Relaxed structures from a DFT study of an O vacancy near the interface of amorphous HfO2 on amorphous SiO2

They can include metastable forms and reference structures, such as a clean host or a free molecule. Learned potentials proposed many of the starting structures, and made any amorphous part.

A reaction's end (H2Hf40O149Si35, charge +2), relaxed in r2SCAN:
226
Lattice="11 0 0 0 11 0 0 0 24.3671" pbc="T T T"
O 7.037 3.681 0.088
Hf 8.015 7.361 0.097
Si 7.989 2.36 0.174
Hf 3.265 10.743 0.252
O 0.764 8.659 0.495
O 1.164 3.277 0.583
O 7.029 1.244 0.945
Hf 4.314 7.586 0.906
O 9.308 2.798 1.065
Hf 10.592 4.653 1.13
O 6.227 8.02 1.217
O 1.557 0.248 1.314
Hf 10.777 10.284 1.262
O 8.702 5.834 1.448
O 9.027 8.71 1.384
Hf 7.26 10.084 1.47
O 3.951 0.869 1.888
O 3.374 9.253 1.912
O 9.06 0.141 1.986
Hf 2.208 2.11 2.07
O 0.638 5.903 2.298
O 4.197 3.357 2.493
O 3.432 6.69 2.495
Hf 5.664 1.939 2.67
O 5.816 10.778 2.924
O 0.221 1.607 3
O 7.38 3.012 2.968
O 0.203 9.114 2.97
Hf 9.258 1.906 3.075
Hf 7.875 4.978 3.138
O 9.809 4.159 3.222
Hf 1.651 7.651 3.231
O 7.545 9.149 3.299
O 1.677 3.582 3.428
Hf 9.337 8.287 3.404
Hf 3.703 10.462 3.517
Hf 3.95 5.033 3.643
O 5.941 5.482 3.609
O 2.567 1.04 3.963
Hf 0.38 5.02 4.326
O 8.313 6.661 4.291
O 8.174 0.615 4.353
O 10.903 7.118 4.427
O 2.74 8.774 4.526
O 5.387 1.68 4.627
O 2.182 6.015 4.637
Hf 6.674 10.125 4.828
Hf 1.119 2.037 4.977
O 9.976 2.366 5.197
O 4.679 10.197 5.244
O 9.264 9.102 5.317
O 3.9 3.893 5.359
O 7.59 4.422 5.43
O 6.15 8.205 5.459
O 0.274 0.209 5.628
Hf 6.535 6.238 5.616
O 4.473 6.318 5.581
O 1.265 3.901 5.849
O 10.163 5.308 6.039
Hf 9.203 0.394 6.055
Hf 4.145 8.377 6.146
Hf 9.821 7.322 6.222
Hf 4.452 2.169 6.299
Hf 9.023 3.659 6.532
O 2.431 1.637 6.643
Hf 2.769 5.182 6.577
O 7.303 10.663 6.705
O 8.029 6.781 7.041
O 0.457 8.111 7.104
O 8.372 1.859 7.163
Hf 0.842 10.149 7.165
O 2.759 9.633 7.405
O 4.866 0.562 7.57
O 5.923 2.868 7.584
O 3.266 6.989 7.571
O 9.851 10.405 7.77
O 5.094 8.78 7.949
O 3.417 3.719 7.98
O 1.257 5.595 8.017
O 0.072 3.052 8.114
O 5.833 5.75 8.088
Hf 6.786 0.944 8.2
Hf 1.878 2.257 8.526
O 8.834 4.274 8.485
O 0.988 0.448 8.682
Hf 1.665 7.523 8.728
Hf 7.821 6.078 8.943
Hf 4.012 10.325 8.963
Hf 5.168 4.035 9.142
Hf 10.857 4.693 9.198
O 9.827 6.573 9.208
Hf 4.889 7.348 9.342
O 8.441 1.155 9.643
O 3.374 1.325 9.585
O 0.435 9.02 9.609
O 3.188 8.463 9.73
O 6.067 10.521 9.659
Hf 10.172 10.869 9.726
O 6.93 7.641 9.774
O 5.953 2.283 10.115
O 3.933 5.63 10.058
O 6.896 4.649 10.171
O 1.427 3.647 10.402
Hf 8.027 2.961 10.523
O 1.124 6.378 10.485
O 9.09 9.347 10.655
O 9.814 3.881 10.902
Hf 10.407 7.742 10.88
O 10.974 1.109 11.037
Hf 7.074 9.363 11.003
H 3.97 3.555 11.104
Hf 4.423 1.59 11.349
O 5.134 8.347 11.295
Hf 2.516 5.226 11.449
O 3.895 10.608 11.351
O 8.951 6.668 11.816
Hf 0.148 2.8 11.927
O 7.369 10.887 12.188
Si 4.205 9.288 12.253
O 8.044 2.408 12.391
O 2.659 2.075 12.632
O 0.356 7.864 12.58
O 5.586 1.666 12.915
O 1.108 4.38 13.032
O 3.507 5.925 13.012
O 7.254 8.189 12.956
Si 7.144 1.217 13.063
H 3.003 2.862 13.094
O 2.956 8.648 13.051
Si 8.38 7.017 13.266
O 5.241 9.74 13.447
O 1.746 10.786 13.615
O 0.314 1.962 13.758
Si 1.75 1.328 13.946
O 7.711 5.788 14.065
Si 0.037 7.608 14.136
O 9.705 4.169 14.233
Si 6.218 8.68 14.174
O 9.429 7.738 14.276
Si 2.206 9.4 14.297
Si 4.341 6.065 14.398
Si 0.284 4.601 14.487
O 5.399 7.323 14.47
O 7.564 0.943 14.593
O 5.03 4.595 14.583
O 0.466 6.175 14.708
O 0.921 8.684 14.938
O 2.706 1.795 15.117
Si 8.41 4.735 15.095
O 7.169 9.398 15.262
O 3.229 9.693 15.484
O 7.22 3.776 15.674
Si 7.825 10.845 15.737
O 0.757 3.881 15.838
O 3.483 6.312 15.766
Si 5.606 3.877 15.936
O 4.947 2.416 16.231
O 9.397 10.906 16.16
O 9.12 5.437 16.358
Si 3.434 1.942 16.568
O 0.424 1.441 16.882
O 7.1 0.235 17.116
Si 3.449 9.993 17.052
Si 0.954 2.974 17.168
O 5.081 4.783 17.187
Si 4.181 6.145 17.238
O 4.999 9.802 17.305
O 3.222 0.561 17.352
Si 10.105 0.646 17.434
O 2.56 3.013 17.406
O 5.251 7.304 17.577
Si 8.932 5.696 17.943
O 2.559 9.001 17.94
Si 6.259 10.31 18.121
O 9.224 1.797 18.188
O 7.587 6.488 18.172
O 3.042 6.366 18.369
O 0.195 3.483 18.505
O 10.186 6.551 18.473
O 7.019 8.964 18.602
O 10.414 10.546 18.58
O 8.732 4.309 18.73
Si 6.442 7.454 18.658
Si 2.636 7.809 19.04
Si 9.709 3.084 19.058
O 5.923 0.19 19.422
O 1.203 7.651 19.698
Si 10.67 7.231 19.851
Si 9.878 10.188 20.075
O 5.964 7.043 20.155
O 3.692 8.294 20.185
O 9.845 8.581 20.215
O 8.396 10.764 20.358
Si 6.966 0.466 20.619
O 9.635 2.825 20.667
O 7.151 2.054 20.765
O 10.478 6.156 21.06
Si 4.744 7.491 21.125
O 10.891 10.883 21.141
Si 8.305 2.808 21.604
O 3.925 6.235 21.726
O 7.768 4.282 21.989
O 6.292 10.911 21.97
O 5.381 8.445 22.295
Si 0.406 0.321 22.596
O 0.961 1.861 22.6
Si 10.659 6.579 22.617
O 1.034 7.502 22.553
O 5.175 4.178 22.709
O 2.565 4.097 22.801
Si 3.858 5.108 22.9
O 1.714 10.28 22.947
O 8.497 2.013 23.029
Si 6.093 9.72 23.004
Si 6.67 4.599 23.146
O 9.414 7.447 23.118
Si 1.926 2.796 23.526
O 6.763 6.138 23.548
Si 1.588 8.659 23.495
O 10.783 5.35 23.682
O 10.401 -0.001 23.793
O 7.475 9.354 23.787
O 3.17 8.608 23.862
O 3.035 1.789 24.163
O 3.916 5.901 24.306
O 5.222 10.28 24.277

A reaction's end (H2Hf40O149Si35, charge +2), relaxed in r2SCAN:
226
Lattice="11 0 0 0 11 0 0 0 24.3671" pbc="T T T"
O 7.025 3.676 0.08
Hf 8.035 7.352 0.082
Si 7.982 2.362 0.169
Hf 3.269 10.742 0.241
O 0.747 8.652 0.447
O 1.172 3.255 0.558
Hf 4.331 7.584 0.879
O 7.032 1.25 0.961
O 9.307 2.801 1.052
Hf 10.618 4.647 1.116
O 6.245 8.011 1.197
Hf 10.778 10.269 1.216
O 1.564 0.236 1.285
O 9.056 8.702 1.363
O 8.718 5.84 1.456
Hf 7.272 10.074 1.455
O 3.958 0.858 1.889
O 3.351 9.224 1.927
O 9.071 0.134 1.954
Hf 2.21 2.089 2.053
O 0.667 5.898 2.278
O 4.24 3.356 2.494
O 3.483 6.674 2.48
Hf 5.683 1.928 2.684
O 0.236 9.11 2.934
O 5.825 10.754 2.917
O 0.237 1.581 2.983
Hf 9.274 1.899 3.045
O 7.394 3.014 2.987
O 9.838 4.147 3.208
Hf 7.913 4.98 3.15
Hf 1.709 7.667 3.218
O 7.568 9.103 3.264
O 1.687 3.556 3.402
Hf 9.384 8.268 3.378
Hf 3.717 10.44 3.522
Hf 4.008 5.029 3.636
O 5.988 5.484 3.649
O 2.581 1.019 3.965
O 8.186 0.594 4.314
Hf 0.421 5.02 4.293
O 8.36 6.652 4.309
O 10.962 7.128 4.411
O 2.771 8.752 4.547
O 5.39 1.657 4.647
O 2.232 5.999 4.612
Hf 6.701 10.075 4.778
Hf 1.135 2.024 4.964
O 10.011 2.332 5.164
O 4.711 10.161 5.237
O 9.294 9.101 5.282
O 3.94 3.88 5.353
O 7.626 4.413 5.494
O 6.188 8.186 5.484
O 4.503 6.32 5.617
O 0.315 0.196 5.681
Hf 6.585 6.225 5.662
O 1.3 3.882 5.819
Hf 9.245 0.363 5.992
O 10.197 5.309 5.975
Hf 9.871 7.324 6.206
Hf 4.194 8.375 6.195
Hf 4.439 2.143 6.311
Hf 9.111 3.644 6.537
Hf 2.796 5.202 6.543
O 7.357 10.576 6.644
O 2.431 1.596 6.67
O 8.381 1.834 7.081
O 8.099 6.783 7.069
O 0.444 8.212 7.115
Hf 0.869 10.236 7.293
O 4.837 0.505 7.548
O 2.742 9.594 7.503
O 5.926 2.749 7.684
O 3.336 6.947 7.65
O 9.831 10.461 7.803
O 3.455 3.742 7.942
O 1.241 5.681 7.885
O 5.107 8.765 7.995
Hf 6.81 0.822 8.074
O 0.135 3.086 8.098
O 5.902 5.783 8.078
Hf 1.918 2.305 8.543
O 8.996 4.306 8.46
Hf 1.681 7.577 8.699
O 0.942 0.528 8.864
Hf 5.223 4.111 9.046
Hf 7.893 6.078 8.984
Hf 4.059 10.348 9.05
Hf 10.975 4.767 9.188
O 9.874 6.625 9.208
Hf 4.868 7.331 9.396
O 8.252 1.108 9.542
O 3.404 1.369 9.618
O 6.085 10.52 9.62
O 0.431 9.072 9.653
Hf 10.081 10.884 9.739
O 6.908 7.598 9.816
O 3.188 8.444 9.779
O 7.084 4.449 10.018
O 4.046 5.523 10.196
O 1.534 3.643 10.337
O 1.155 6.368 10.388
Hf 8.434 2.904 10.485
O 5.406 2.731 10.592
O 9.089 9.353 10.694
Hf 10.447 7.72 10.898
O 10.235 1.461 10.979
O 9.993 4.075 10.961
Hf 7.061 9.368 11.008
H 5.957 3.089 11.312
O 5.106 8.373 11.32
O 3.871 10.614 11.304
Hf 3.918 1.661 11.602
Hf 2.535 5.29 11.631
O 8.877 6.723 11.735
Hf 0.322 2.811 11.922
H 3.493 3.647 11.99
O 7.661 2.512 12.23
O 7.282 10.924 12.151
Si 4.154 9.329 12.255
O 2.047 1.63 12.371
O 0.42 7.57 12.603
O 5.335 1.549 12.944
O 7.226 8.244 12.942
Si 6.935 1.248 12.997
O 2.818 8.846 13.007
O 1.017 4.441 13.067
O 3.432 6.147 13.131
Si 8.332 7.04 13.208
O 5.18 9.771 13.45
O 0.12 2.087 13.804
Si 1.514 1.305 13.93
O 7.632 5.821 13.986
O 1.319 10.736 14.003
Si 0.023 7.452 14.165
O 9.422 7.727 14.191
Si 6.194 8.742 14.163
O 9.566 4.183 14.334
Si 2.093 9.381 14.374
O 7.474 1.035 14.508
Si 0.164 4.502 14.539
Si 4.321 6.176 14.488
O 5.405 7.396 14.513
O 4.991 4.702 14.602
O 2.662 1.827 14.912
O 0.337 6.059 14.868
O 0.93 8.477 14.989
Si 8.287 4.834 15.113
O 7.142 9.483 15.223
O 3.222 9.576 15.487
O 7.148 3.823 15.678
Si 7.73 10.957 15.678
O 0.615 3.786 15.898
Si 5.539 3.901 15.915
O 3.53 6.416 15.89
O 4.906 2.418 16.06
O 9.287 10.968 16.137
Si 3.4 1.93 16.366
O 8.836 5.691 16.368
O 0.42 1.336 16.889
O 6.923 0.318 17.025
Si 3.433 9.964 17.037
O 3.272 0.551 17.168
Si 0.944 2.871 17.182
O 5.004 4.702 17.231
O 2.554 2.952 17.289
Si 4.306 6.174 17.311
Si 10.069 0.588 17.425
O 4.947 9.665 17.412
O 5.571 7.155 17.507
Si 8.97 5.716 17.976
O 2.499 9.083 18.001
Si 6.246 10.305 18.073
O 9.222 1.72 18.234
O 10.336 6.45 18.421
O 3.261 6.52 18.491
O 7.144 9.012 18.467
O 10.355 10.445 18.533
O 0.265 3.334 18.576
O 8.817 4.232 18.566
O 7.809 6.522 18.689
Si 6.583 7.51 18.713
Si 9.737 3.024 19.054
Si 2.66 7.909 19.112
O 5.941 0.131 19.416
O 1.235 7.612 19.724
Si 10.708 7.17 19.82
Si 9.87 10.117 20.052
O 5.913 7.275 20.164
O 9.858 8.509 20.183
O 3.615 8.447 20.323
O 8.399 10.692 20.401
Si 6.971 0.414 20.618
O 9.614 2.836 20.667
O 7.154 2.003 20.755
O 10.498 6.111 21.044
O 10.902 10.843 21.092
Si 4.697 7.581 21.169
Si 8.284 2.787 21.596
O 3.927 6.256 21.696
O 7.738 4.259 21.969
O 6.263 10.882 21.965
O 5.355 8.426 22.41
Si 0.415 0.305 22.544
O 1.05 7.482 22.531
O 0.978 1.846 22.559
Si 10.671 6.562 22.592
O 5.162 4.19 22.694
O 2.562 4.096 22.778
Si 3.847 5.123 22.866
O 1.723 10.272 22.909
O 8.48 2.001 23.027
Si 6.097 9.721 23.037
Si 6.659 4.593 23.136
O 9.422 7.43 23.09
Si 1.934 2.783 23.495
O 6.777 6.127 23.548
Si 1.59 8.656 23.462
O 10.414 -0.001 23.75
O 10.79 5.344 23.672
O 7.499 9.363 23.787
O 3.165 8.626 23.865
O 3.046 1.778 24.137
O 3.902 5.916 24.273
O 5.248 10.286 24.324

A reaction's end (H2Hf40O149Si35, charge +2), relaxed in r2SCAN:
226
Lattice="11 0 0 0 11 0 0 0 24.3671" pbc="T T T"
Si 8.014 2.321 0.138
O 7.008 3.616 0.104
Hf 8.004 7.337 0.094
Hf 3.228 10.681 0.233
O 0.734 8.575 0.471
O 1.138 3.26 0.571
O 7.065 1.172 0.878
Hf 4.315 7.549 0.907
O 9.328 2.775 1.022
Hf 10.582 4.656 1.113
Hf 10.768 10.182 1.24
O 1.519 0.193 1.33
O 8.707 5.724 1.282
O 6.229 8.03 1.26
O 9.028 8.629 1.444
Hf 7.323 10.043 1.511
O 3.942 0.804 1.837
O 3.383 9.209 1.893
O 9.119 0.138 1.993
Hf 2.229 2.09 2.014
O 4.183 3.267 2.355
O 0.564 5.928 2.357
Hf 5.681 1.87 2.502
O 3.387 6.665 2.489
O 7.395 2.912 2.866
Hf 7.784 4.895 2.928
O 5.845 10.755 2.865
O 0.276 1.724 3.003
O 0.219 9.058 2.997
Hf 9.297 1.913 3.064
O 9.774 4.165 3.189
Hf 1.665 7.611 3.287
O 1.822 3.665 3.387
O 5.835 5.427 3.387
O 7.669 9.254 3.394
Hf 3.812 4.898 3.521
Hf 9.382 8.25 3.526
Hf 3.701 10.437 3.489
O 2.605 1.055 3.902
O 8.212 6.619 3.983
O 8.28 0.642 4.393
Hf 0.325 5.027 4.361
O 5.525 1.661 4.506
O 2.753 8.786 4.528
O 2.182 5.992 4.648
O 10.905 7.085 4.599
Hf 6.695 10.247 4.833
Hf 1.159 2.074 4.916
O 9.988 2.457 5.203
O 7.458 4.413 5.184
O 4.696 10.27 5.205
O 3.965 3.925 5.319
Hf 6.529 6.332 5.279
O 6.173 8.303 5.366
O 9.32 8.94 5.497
O 0.326 0.262 5.586
O 4.531 6.364 5.635
O 1.286 3.892 5.85
Hf 9.286 0.451 6.117
Hf 4.598 2.178 6.136
O 10.085 5.265 6.061
Hf 4.207 8.432 6.169
Hf 8.807 3.717 6.394
O 2.579 1.644 6.476
Hf 9.858 7.28 6.516
Hf 2.825 5.24 6.58
O 7.4 10.69 6.711
O 7.834 6.585 6.914
Hf 0.999 10.1 7.037
O 8.48 1.897 7.22
O 0.576 8.124 7.239
O 2.946 9.827 7.168
O 4.976 0.679 7.509
O 6.082 2.918 7.45
O 3.246 7.047 7.606
O 10.029 10.449 7.773
O 1.24 5.591 7.936
O 3.474 3.768 7.976
O 5.116 8.79 7.965
Hf 6.881 0.961 8.242
Hf 2.063 2.16 8.323
O 0.293 2.947 8.406
O 8.889 4.338 8.369
O 5.569 5.737 8.461
O 1.278 0.29 8.633
Hf 7.638 6.065 8.897
O 9.618 6.828 8.879
Hf 1.706 7.427 8.935
Hf 4.047 10.436 8.876
Hf 5.278 3.807 9.077
Hf 10.79 4.706 9.068
Hf 4.741 7.418 9.411
O 3.515 1.492 9.55
O 3.106 8.784 9.589
O 6.112 10.509 9.562
O 8.566 1.081 9.66
Hf 10.334 10.807 9.734
O 6.853 7.643 9.782
O 0.429 8.937 9.82
O 6.109 2.161 10.055
O 7.011 4.5 10.103
O 0.601 6.251 10.309
O 3.167 6.367 10.361
Hf 8.191 2.871 10.56
H 2.673 3.809 10.595
O 9.045 9.381 10.635
O 1.715 3.997 10.731
H 4.181 3.669 10.787
O 10.018 3.785 10.832
Hf 10.173 7.655 10.751
Hf 7.031 9.406 10.945
O 0.102 1.104 10.982
O 5.059 8.449 11.268
O 3.971 10.748 11.346
Hf 4.34 1.728 11.454
O 8.712 6.543 11.622
Hf 0.446 2.751 11.94
Hf 1.979 5.872 11.949
Si 4.161 9.401 12.226
O 7.244 10.873 12.214
O 2.557 2.104 12.411
O 8.09 2.368 12.417
O 0.49 7.254 12.497
O 5.593 1.77 12.938
O 7.108 8.131 12.885
O 2.81 8.762 12.858
Si 7.12 1.23 13.076
Si 8.22 6.935 13.097
O 0.85 4.511 13.223
O 3.321 6.068 13.372
O 5.119 9.714 13.521
O 0.433 1.948 13.756
Si 1.978 1.536 13.874
O 9.401 7.732 13.885
O 2.162 10.962 13.918
O 7.643 5.739 13.989
Si 10.985 7.516 14.05
Si 6.166 8.664 14.17
Si 2.194 9.412 14.244
O 0.715 8.851 14.538
O 7.544 0.951 14.601
O 5.394 7.326 14.606
O 9.61 4.215 14.656
Si 0.179 4.654 14.739
Si 4.297 6.109 14.658
O 4.992 4.644 14.789
O 2.849 2.225 15.006
O 0.322 6.263 14.989
Si 8.261 4.897 15.248
O 7.199 9.38 15.18
O 3.118 9.139 15.519
Si 7.817 10.821 15.706
O 7.179 3.858 15.85
O 0.791 3.924 16.028
Si 5.573 3.866 16.105
O 3.531 6.343 16.072
O 9.384 10.857 16.137
O 5.031 2.352 16.324
O 8.679 5.944 16.412
Si 3.482 1.917 16.465
O 3.212 0.394 16.872
O 0.43 1.386 16.851
Si 3.448 9.812 16.952
O 7.058 0.166 17.076
Si 1.011 2.871 17.251
O 4.999 9.641 17.267
Si 10.113 0.591 17.401
O 5.012 4.648 17.423
O 2.609 2.804 17.5
Si 4.298 6.109 17.488
O 5.557 7.102 17.667
Si 8.95 5.795 18.002
O 2.598 9.056 18.082
Si 6.241 10.229 18.082
O 9.225 1.722 18.171
O 8.876 4.245 18.393
O 10.329 6.522 18.411
O 10.426 10.488 18.548
O 0.284 3.303 18.63
O 7.074 8.948 18.618
O 3.246 6.472 18.657
O 7.821 6.478 18.884
Si 6.565 7.437 18.877
Si 9.721 3.03 18.995
Si 2.671 7.901 19.215
O 5.883 0.127 19.369
Si 10.683 7.217 19.831
O 1.206 7.68 19.762
Si 9.86 10.153 20.037
O 9.812 8.545 20.175
O 5.885 7.17 20.31
O 8.388 10.765 20.305
O 3.615 8.43 20.437
Si 6.929 0.405 20.57
O 9.508 2.884 20.599
O 7.059 1.996 20.767
O 10.454 6.128 21.023
O 10.86 10.84 21.124
Si 4.667 7.533 21.289
Si 8.212 2.796 21.565
O 3.861 6.227 21.793
O 6.279 10.777 21.899
O 7.661 4.256 21.986
O 1.001 7.475 22.515
O 5.358 8.361 22.517
Si 0.364 0.268 22.585
O 0.904 1.815 22.595
Si 10.634 6.54 22.584
O 2.512 4.056 22.786
O 5.111 4.144 22.761
Si 3.792 5.074 22.938
O 1.68 10.233 22.941
O 8.487 2.005 22.98
O 9.374 7.393 23.089
Si 6.091 9.706 23.055
Si 6.608 4.564 23.184
Si 1.869 2.759 23.51
Si 1.563 8.606 23.476
O 6.7 6.093 23.627
O 10.805 5.327 23.653
O 7.485 9.363 23.829
O 10.365 10.927 23.783
O 3.138 8.56 23.865
O 2.972 1.75 24.161
O 5.187 10.326 24.256
O 3.844 5.844 24.356

A reaction's end (H2Hf40O149Si35, charge +2), relaxed in r2SCAN:
226
Lattice="11 0 0 0 11 0 0 0 24.3671" pbc="T T T"
O 6.955 3.676 0.039
Si 7.93 2.372 0.117
Hf 7.989 7.355 0.064
Hf 3.23 10.761 0.182
O 0.674 8.697 0.431
O 1.12 3.26 0.533
O 6.986 1.254 0.906
Hf 4.291 7.614 0.855
O 9.258 2.806 0.989
Hf 10.569 4.652 1.087
O 1.552 0.259 1.23
O 6.209 8.023 1.188
Hf 10.75 10.334 1.23
O 9.004 8.718 1.339
O 8.685 5.848 1.413
Hf 7.236 10.078 1.44
O 3.947 0.877 1.809
O 9.014 0.152 1.941
O 3.31 9.242 1.891
Hf 2.204 2.109 1.99
O 0.657 5.888 2.236
O 4.201 3.383 2.445
O 3.457 6.716 2.471
Hf 5.655 1.955 2.578
O 0.189 1.582 2.892
O 7.36 3.041 2.921
O 0.211 9.143 2.908
O 5.793 10.764 2.877
Hf 9.232 1.925 3.01
Hf 7.877 5.009 3.123
O 9.808 4.158 3.153
Hf 1.674 7.689 3.183
Hf 9.348 8.299 3.341
O 7.543 9.152 3.27
O 1.65 3.543 3.378
Hf 3.709 10.459 3.467
Hf 3.999 5.067 3.612
O 5.963 5.525 3.601
O 2.546 1.02 3.843
Hf 0.412 5.016 4.245
O 8.163 0.639 4.309
O 8.361 6.682 4.26
O 10.956 7.136 4.337
O 5.414 1.651 4.54
O 2.72 8.786 4.522
O 2.209 5.984 4.604
Hf 6.666 10.139 4.777
Hf 1.122 2.032 4.87
O 9.992 2.38 5.119
O 9.313 9.123 5.246
O 4.67 10.197 5.217
O 3.933 3.88 5.301
O 7.591 4.446 5.392
O 6.168 8.219 5.446
O 0.278 0.215 5.508
O 4.474 6.331 5.556
Hf 6.552 6.255 5.665
O 1.273 3.845 5.84
O 10.189 5.308 5.887
Hf 9.233 0.406 5.985
Hf 9.875 7.33 6.12
Hf 4.171 8.373 6.147
Hf 4.532 2.158 6.213
O 2.499 1.526 6.465
Hf 9.045 3.694 6.453
Hf 2.784 5.158 6.542
O 7.324 10.694 6.646
O 8.127 6.856 6.987
Hf 0.882 10.152 7.027
O 0.469 8.135 7.062
O 8.511 1.863 7.167
O 2.757 9.542 7.434
O 6.056 2.794 7.466
O 4.861 0.586 7.581
O 3.348 6.915 7.614
O 9.899 10.389 7.687
O 3.517 3.651 7.875
O 6.005 5.739 7.875
O 5.12 8.761 7.928
O 1.256 5.635 7.954
Hf 6.852 0.933 8.143
Hf 2.052 2.131 8.328
O 9.128 4.425 8.325
O 0.35 3.041 8.444
O 1.024 0.399 8.564
Hf 1.71 7.586 8.659
Hf 7.933 6.098 8.868
Hf 5.316 4.066 9.001
Hf 4.113 10.286 8.965
Hf 0.009 4.75 9.307
O 9.883 6.676 9.25
Hf 4.894 7.256 9.347
O 8.399 1.153 9.649
O 3.329 1.307 9.618
O 6.158 10.496 9.579
O 6.944 7.592 9.733
O 3.236 8.429 9.739
O 0.457 9.059 9.677
Hf 10.238 10.844 9.656
O 7.111 4.569 9.971
O 4.275 5.46 10.022
O 5.756 2.434 10.236
O 1.137 6.541 10.374
Hf 8.052 2.885 10.642
O 9.126 9.352 10.66
O 1.471 4.055 10.825
O 9.851 3.751 10.944
Hf 10.424 7.732 10.863
Hf 7.102 9.333 10.941
O 10.956 1.081 10.988
O 5.17 8.323 11.257
O 4.01 10.6 11.279
Hf 4.228 1.615 11.45
O 8.902 6.644 11.704
Hf 0.337 2.712 11.949
H 4.509 4 11.89
Hf 1.893 5.639 12.088
Si 4.212 9.259 12.179
O 7.277 10.803 12.219
O 2.46 2.042 12.396
O 7.83 2.371 12.484
H 4.605 3.712 12.582
O 0.492 7.073 12.661
O 2.828 8.692 12.813
O 7.195 8.107 12.918
O 5.417 1.474 12.99
Si 6.995 1.118 13.11
Si 8.324 6.935 13.16
O 3.386 6.014 13.306
O 0.862 4.434 13.383
O 5.14 9.61 13.483
O 0.366 1.881 13.776
Si 1.91 1.469 13.867
O 2.133 10.894 13.893
O 7.713 5.686 13.968
O 9.438 7.695 14.077
Si 0.013 7.422 14.209
Si 6.196 8.596 14.165
Si 2.246 9.344 14.21
O 7.459 0.879 14.63
Si 4.333 6.048 14.617
O 5.45 7.236 14.578
O 0.797 8.757 14.594
O 4.995 4.567 14.749
O 9.616 4.145 14.767
Si 0.175 4.574 14.895
O 2.796 2.168 14.991
O 0.34 6.178 15.163
O 7.169 9.318 15.224
Si 8.255 4.867 15.277
O 3.228 9.075 15.442
Si 7.776 10.765 15.736
O 7.165 3.831 15.866
O 3.551 6.294 16.018
Si 5.558 3.8 16.085
O 9.349 10.832 16.137
O 0.792 3.826 16.158
O 5.03 2.281 16.259
Si 3.486 1.836 16.42
O 8.633 5.937 16.434
O 3.251 0.304 16.794
O 0.443 1.273 16.904
Si 3.463 9.727 16.902
O 7.027 0.089 17.119
Si 1.045 2.737 17.339
O 4.979 9.518 17.333
Si 10.082 0.528 17.417
O 4.948 4.563 17.389
O 2.648 2.671 17.526
Si 4.284 6.047 17.454
O 5.577 6.988 17.662
Si 8.959 5.77 18.013
O 2.52 8.985 17.966
Si 6.228 10.127 18.118
O 9.222 1.681 18.187
O 9.004 4.21 18.349
O 10.304 6.566 18.405
O 3.212 6.437 18.595
O 7.085 8.85 18.625
O 10.335 10.406 18.555
O 0.346 3.148 18.736
O 7.804 6.357 18.935
Si 6.564 7.34 18.887
Si 9.754 2.971 19.021
Si 2.645 7.875 19.139
O 5.843 0.023 19.398
Si 10.68 7.219 19.839
O 1.206 7.671 19.756
Si 9.805 10.131 20.066
O 9.809 8.528 20.244
O 5.861 7.113 20.314
O 3.631 8.45 20.306
O 8.321 10.704 20.359
Si 6.876 0.389 20.582
O 9.478 2.858 20.613
O 7.028 1.985 20.694
O 10.471 6.114 21.018
O 10.809 10.891 21.096
Si 4.625 7.56 21.231
Si 8.152 2.787 21.536
O 3.768 6.295 21.747
O 7.607 4.257 21.909
O 6.192 10.867 21.945
Si 0.344 0.335 22.543
O 0.906 1.873 22.529
O 0.985 7.5 22.528
O 5.29 8.418 22.451
Si 10.621 6.56 22.573
O 5.065 4.222 22.686
O 2.468 4.125 22.762
Si 3.747 5.141 22.893
O 1.653 10.292 22.876
O 8.384 2.005 22.961
Si 6.056 9.72 23.035
Si 6.571 4.608 23.111
O 9.359 7.414 23.058
Si 1.517 8.683 23.45
Si 1.864 2.799 23.464
O 6.712 6.136 23.536
O 10.746 5.337 23.637
O 10.355 0.045 23.758
O 3.096 8.647 23.84
O 7.464 9.369 23.76
O 3 1.803 24.078
O 3.828 5.919 24.305
O 5.211 10.284 24.32
